Relaxed point defects in SbSnNb2In4Hf4Pt6 (C2)

Each is one defect in a periodic cell, named by the atoms that it adds and removes. Nearby atoms may have rearranged, and its site needn't be the most stable one. Unless it was free, the lattice is the bulk crystal's, which may come from another functional.

One In vacancy (Hf12In11Nb6Pt18Sb3Sn3), relaxed in r2SCAN:
53
Lattice="-4.3284 3.1775 -8.3945 2.7631 -6.3551 -8.3806 -9.8545 -3.1775 8.3667" pbc="T T T"
Sn -2.987 -3.174 -12.53
Hf -5.838 -3.136 -11.09
Pt -3.638 -4.764 -10.41
Pt -3.628 1.581 -10.446
Hf -1.44 -3.179 -9.756
Pt 0.68 -4.746 -9.022
Pt -6.435 -1.539 -8.985
Nb -4.288 0.013 -8.38
Sb -4.329 -3.182 -8.318
Pt -9.374 -4.79 -7.701
Pt -2.255 -1.575 -7.695
In -7.163 -6.359 -6.987
Hf -7.247 -3.26 -6.992
Hf -0.114 -6.356 -6.926
In -0.074 -3.152 -6.937
Pt -5.026 -4.808 -6.289
Pt -5.076 1.523 -6.272
Hf -10.001 -6.406 -5.576
In -10.016 -3.137 -5.633
In -2.91 -0.016 -5.567
In -2.884 -6.317 -5.515
Hf -2.851 -3.193 -5.535
Pt -7.785 -1.524 -4.924
Pt -0.718 -4.742 -4.803
Nb -5.735 -6.344 -4.186
Sn -5.693 -3.166 -4.224
Nb -5.698 0.027 -4.124
Pt -3.638 -7.917 -3.466
Pt -10.722 -4.75 -3.54
Pt -3.645 -1.573 -3.469
Hf -8.559 -3.14 -2.913
In -8.538 -6.312 -2.799
Hf -1.489 0.013 -2.793
In -8.52 0.084 -2.805
In -1.452 -3.105 -2.74
Pt -6.418 -4.742 -2.111
In -4.327 -6.316 -1.362
In -11.338 -3.161 -1.418
Hf -4.245 -3.159 -1.366
Hf -11.304 -0.024 -1.393
In -4.247 0.037 -1.362
Pt -9.146 -1.583 -0.716
Nb -7.118 -6.339 0.002
Sb -7.112 -3.206 -0.004
Nb -7.056 -0.048 0.031
Sb -0.039 -0.017 0.017
Pt -5.01 -1.59 0.725
Hf -9.982 -3.183 1.384
Pt -7.804 -4.753 2.102
Hf -5.656 -3.151 2.852
Pt -10.597 -1.58 3.502
Nb -8.478 -6.319 4.209
Sn -8.499 -3.153 4.209
